Relaxed surfaces of GeInHf2Te2 (P-3m1)

Miller indices refer to the conventional cell with roughly a = 3.9 Å, c = 11.3 Å. A slab's termination, or an adsorbate's site, needn't be the most stable one. Unless it was free, the lattice is the bulk crystal's, which may come from another functional.

A (0001) slab (2 Ge, 4 Hf, 2 In and 4 Te atoms), relaxed in r2SCAN+rVV10:
12
Lattice="3.9688 0 0 0 6.8742 0 0 0 26.2006" pbc="T T F"
In 0 6.826 7.803
Te 0 4.544 9.849
Te 1.984 1.178 9.854
Hf 0 2.299 11.718
Hf 1.984 5.72 11.652
Ge 1.984 3.447 13.114
Ge 0 6.864 13.087
Hf 1.984 1.139 14.482
Hf 0 4.592 14.548
Te 0 2.259 16.347
Te 1.984 5.767 16.351
In 1.984 3.485 18.398

A (10-12) slab (5 Ge, 10 Hf, 5 In and 10 Te atoms), relaxed in r2SCAN+rVV10:
30
Lattice="3.9688 0 0 0 13.1419 0 0 0 27.2345" pbc="T T F"
Te 1.984 1.852 7.091
In 0 4.817 7.647
Ge 1.984 11.25 7.758
Te 1.984 7.454 7.89
Hf 0 13.009 7.857
Hf 0 9.531 8.305
In 1.984 2.851 10.127
Te 0 0.391 10.569
Hf 1.984 11.298 10.593
Te 0 5.573 10.829
Hf 1.984 7.719 10.914
Ge 0 9.526 10.876
Hf 0 9.559 13.516
Te 1.984 11.732 13.47
In 0 1.177 13.617
Ge 1.984 7.748 13.617
Hf 0 5.938 13.719
Te 1.984 3.764 13.764
Hf 1.984 7.777 16.321
Ge 0 5.97 16.359
Te 0 9.924 16.405
Hf 1.984 4.198 16.641
Te 0 1.964 16.665
In 1.984 12.645 17.108
Hf 0 5.965 18.929
Te 1.984 8.042 19.344
Hf 0 2.487 19.378
Ge 1.984 4.247 19.476
In 0 10.679 19.587
Te 1.984 0.502 20.144

A (10-10) slab (5 Ge, 10 Hf, 5 In and 10 Te atoms), relaxed in r2SCAN+rVV10:
30
Lattice="3.9688 0 0 0 11.2006 0 0 0 33.3313" pbc="T T F"
Te 1.984 2.419 7.175
In 1.984 4.847 8.901
Hf 0 1.329 8.971
Ge 1.984 10.985 9.83
Te 0 3.308 10.93
Hf 0 9.853 11.206
Te 1.984 7.888 11.971
Hf 1.984 1.38 12.132
In 0 5.677 13.169
Ge 0 0.055 13.359
Te 1.984 3.26 14.359
Hf 1.984 9.767 14.37
Te 0 7.914 15.479
Hf 0 1.461 15.581
Ge 1.984 0 16.666
In 1.984 5.6 16.666
Hf 0 9.74 17.75
Te 0 3.286 17.852
Hf 1.984 1.434 18.962
Te 1.984 7.941 18.972
Ge 0 11.145 19.972
In 0 5.524 20.162
Hf 1.984 9.821 21.2
Te 1.984 3.312 21.36
Hf 0 1.347 22.125
Te 0 7.893 22.401
Ge 1.984 0.216 23.501
In 1.984 6.354 24.43
Hf 0 9.872 24.361
Te 1.984 8.782 26.157

A (10-11) slab (10 Ge, 20 Hf, 10 In and 20 Te atoms), relaxed in r2SCAN+rVV10:
60
Lattice="7.9377 0 0 1.9844 11.7161 0 0 0 31.4294" pbc="T T F"
In 7.943 4.505 7.223
Te 1.995 2.171 7.451
Te 5.942 2.182 7.459
Hf 3.971 0.52 8.811
Hf 7.936 0.55 8.797
Ge 3.968 10.534 9.134
Ge 7.939 10.533 9.135
In 2.012 4.142 10.092
In 5.927 4.151 10.104
Hf 1.986 9.026 10.129
Hf 5.952 9.019 10.132
Te 3.968 6.923 10.289
Te 7.938 6.936 10.301
Te 3.968 1.825 11.257
Te 7.938 1.824 11.258
Hf 3.963 11.361 11.817
Hf 7.944 11.364 11.818
Ge 1.984 9.736 12.608
Ge 5.954 9.74 12.606
Hf 3.969 8.001 13.094
Hf 7.937 8.004 13.104
Te 1.985 5.891 13.543
Te 5.952 5.89 13.543
In 3.967 3.435 14.094
In 7.939 3.439 14.089
Te 1.984 0.775 14.496
Te 5.954 0.778 14.497
Hf 1.984 10.421 15.161
Hf 5.954 10.421 15.165
Ge 3.97 8.691 15.712
Ge 7.937 8.692 15.718
Hf 1.985 6.961 16.268
Hf 5.953 6.961 16.265
Te 3.969 4.888 16.933
Te 7.938 4.891 16.933
In 1.983 2.227 17.34
In 5.955 2.231 17.335
Te 1.984 11.491 17.886
Te 5.954 11.492 17.886
Hf 3.969 9.378 18.325
Hf 7.937 9.381 18.336
Ge 1.985 7.646 18.822
Ge 5.953 7.642 18.823
Hf 3.963 6.019 19.612
Hf 7.943 6.021 19.612
Te 1.984 3.842 20.171
Te 5.954 3.841 20.173
Te 3.968 10.447 21.129
Te 7.939 10.459 21.141
In 3.995 1.515 21.326
In 7.91 1.524 21.337
Hf 1.983 8.356 21.301
Hf 5.955 8.364 21.297
Ge 3.968 6.85 22.295
Ge 7.938 6.848 22.295
Hf 1.986 5.116 22.632
Hf 5.952 5.146 22.619
Te 3.98 3.484 23.971
Te 7.927 3.495 23.979
In 1.979 1.161 24.207

A (10-11) slab (5 Ge, 10 Hf, 5 In and 10 Te atoms), relaxed in r2SCAN+rVV10 with the first 13 atoms held:
30
Lattice="3.9688 0 0 1.9844 11.7161 0 0 0 31.0267" pbc="T T F"
Ge 1.984 9.699 12.429
Hf 3.969 8.018 13.111
Te 1.984 5.93 13.669
In 3.969 3.337 14.072
Te 1.984 0.744 14.474
Hf 1.984 10.373 15.032
Ge 3.969 8.691 15.715
Hf 1.984 7.01 16.397
Te 3.969 4.922 16.955
In 1.984 2.329 17.358
Te 1.984 11.452 17.76
Hf 3.969 9.364 18.318
Ge 1.984 7.683 19.001
Te 1.984 1.716 7.022
In 3.969 3.709 8.211
Hf 3.969 0.258 8.625
Ge 3.969 10.315 9.011
Hf 1.984 8.894 10.024
Te 3.969 6.838 10.355
In 1.984 4.462 10.762
Te 3.969 1.692 11.019
Hf 3.969 11.323 11.684
Hf 3.969 6.006 19.664
Te 1.984 3.851 20.198
Te 3.969 10.477 21.125
In 3.969 1.554 21.48
Hf 1.984 8.403 21.454
Ge 3.969 6.829 22.343
Hf 1.984 5.07 22.697
Te 3.969 3.405 23.942

A (20-21) slab (7 Ge, 14 Hf, 7 In and 14 Te atoms), relaxed in r2SCAN+rVV10 with the first 17 atoms held:
42
Lattice="3.9688 0 0 1.9844 22.6634 0 0 0 28.7393" pbc="T T F"
Hf 3.969 8.985 11.891
Te 3.969 13.578 12.596
Te 1.984 7 12.746
Ge 1.984 21.621 12.671
In 3.969 4.493 13.52
Hf 1.984 11.593 13.451
Hf 3.969 20.056 13.59
Te 1.984 1.986 14.295
Ge 3.969 10.029 14.37
Te 1.984 18.071 14.445
Hf 0 0.001 15.149
In 3.969 15.564 15.219
Hf 1.984 8.464 15.289
Te 1.984 13.057 15.993
Te 3.969 6.479 16.143
Ge 3.969 21.1 16.068
Hf 3.969 11.072 16.848
Te 1.984 2.386 7.044
Te 1.984 13.105 8.49
Hf 3.969 1.003 8.624
In 1.984 4.471 9.177
In 3.969 15.283 9.231
Ge 3.969 22.003 9.23
Hf 3.969 11.956 10.321
Hf 1.984 20.625 10.343
Ge 1.984 10.324 10.827
Te 3.969 2.598 10.902
Te 3.969 18.616 10.962
In 1.984 16.272 11.685
Hf 1.984 0.517 11.822
Hf 1.984 19.571 16.956
Te 3.969 1.566 17.738
In 1.984 4.351 17.671
Ge 1.984 9.673 17.921
Te 3.969 17.494 17.857
Hf 3.969 22.231 18.345
Hf 3.969 7.962 18.481
Ge 1.984 20.815 19.473
In 1.984 15.67 19.645
Te 1.984 6.457 19.911
Hf 3.969 19.16 20.099
Te 1.984 17.806 21.71

A (20-21) slab (10 Ge, 20 Hf, 10 In and 20 Te atoms), relaxed in r2SCAN+rVV10 with the first 17 atoms held:
60
Lattice="3.9688 0 0 1.9844 22.6634 0 0 0 33.8353" pbc="T T F"
Te 1.984 18.071 14.445
Hf 0 0.001 15.149
In 3.969 15.564 15.219
Hf 1.984 8.464 15.289
Te 1.984 13.057 15.993
Te 3.969 6.479 16.143
Ge 3.969 21.1 16.068
Hf 3.969 11.072 16.848
In 1.984 3.972 16.918
Hf 1.984 19.535 16.987
Te 3.969 1.464 17.692
Ge 1.984 9.507 17.767
Te 3.969 17.55 17.842
Hf 3.969 22.143 18.547
In 1.984 15.043 18.616
Hf 3.969 7.942 18.686
Te 3.969 12.535 19.391
Te 1.984 2.387 7.07
Te 1.984 12.908 8.532
Hf 3.969 1.018 8.659
In 1.984 4.496 9.183
Ge 3.969 22.004 9.231
In 3.969 15.049 9.414
Hf 3.969 11.694 10.334
Hf 1.984 20.672 10.397
Te 3.969 2.638 10.925
Ge 1.984 10.107 10.955
Te 3.969 18.634 10.954
In 1.984 16.319 11.714
Hf 1.984 0.526 11.775
Hf 3.969 8.85 12.191
Te 3.969 13.499 12.463
Te 1.984 6.825 12.691
Ge 1.984 21.666 12.749
Hf 1.984 11.522 13.421
In 3.969 4.516 13.593
Hf 3.969 20.068 13.586
Te 1.984 1.985 14.282
Ge 3.969 10.04 14.454
Ge 1.984 20.557 19.39
Te 1.984 5.961 19.579
Hf 1.984 10.608 20.249
In 3.969 3.344 20.343
Hf 3.969 19.025 20.355
Ge 3.969 8.996 21.082
Te 1.984 0.973 21.212
Te 1.984 16.963 21.19
Hf 1.984 21.587 21.739
Hf 1.984 7.478 22.053
Te 1.984 12.122 22.832
In 3.969 14.904 22.786
Te 3.969 5.397 22.943
Ge 3.969 20.223 22.892
Hf 3.969 10.105 23.398
Hf 1.984 18.53 23.481
Ge 1.984 8.724 24.552
In 1.984 3.59 24.735
Te 3.969 17.069 24.961
Hf 3.969 7.071 25.178
Te 1.984 5.733 26.8

A (10-13) slab (10 Ge, 20 Hf, 10 In and 20 Te atoms), relaxed in r2SCAN+rVV10 with the first 18 atoms held:
60
Lattice="7.9377 0 0 1.9844 15.2243 0 0 0 27.6436" pbc="T T F"
Te 3.969 12.176 11.801
Te 7.938 12.176 11.801
In 1.984 14.689 12.557
In 5.953 14.689 12.557
Te 1.984 1.977 13.314
Te 5.953 1.977 13.314
Hf 3.969 4.101 13.711
Hf 7.938 4.101 13.711
Ge 1.984 5.912 13.822
Ge 5.953 5.912 13.822
Hf 3.969 7.724 13.932
Hf 7.938 7.724 13.932
Te 1.984 9.848 14.33
Te 5.953 9.848 14.33
In 3.969 12.361 15.086
In 7.938 12.361 15.086
Te 1.984 14.873 15.842
Te 5.953 14.873 15.842
In 7.939 4.073 7.766
Te 1.985 13.878 8.037
Te 1.984 6.517 8.152
Te 5.954 6.52 8.151
Ge 1.987 10.302 8.638
Ge 5.952 10.308 8.599
Te 5.959 14.14 8.646
Hf 3.966 8.522 8.835
Hf 7.94 8.505 8.827
Hf 3.991 12.004 9.031
Hf 7.919 11.995 9.03
In 1.681 0.711 9.788
In 6.276 0.686 9.801
Te 3.968 4.177 10.766
Te 7.936 4.193 10.803
Hf 2.008 6.274 11.143
Hf 5.928 6.278 11.142
Ge 7.938 8.112 11.35
Ge 3.967 8.134 11.356
Hf 1.977 9.962 11.426
Hf 5.958 9.959 11.426
Hf 1.992 1.863 16.217
Hf 5.948 1.866 16.218
Ge 3.969 3.713 16.294
Ge 7.94 3.691 16.287
Hf 5.978 5.547 16.501
Hf 1.961 5.551 16.5
Te 3.97 7.632 16.841
Te 7.939 7.648 16.878
In 5.63 11.139 17.843
In 2.287 11.114 17.855
Hf 1.962 15.045 18.613
Hf 5.972 15.054 18.613
Hf 3.967 3.32 18.817
Hf 7.941 3.303 18.808
Ge 1.982 1.523 19.005
Ge 5.955 1.517 19.045
Te 7.932 12.909 18.997
Te 1.985 5.308 19.492
Te 5.953 5.305 19.492
Te 3.968 13.171 19.607
In 3.967 7.752 19.878
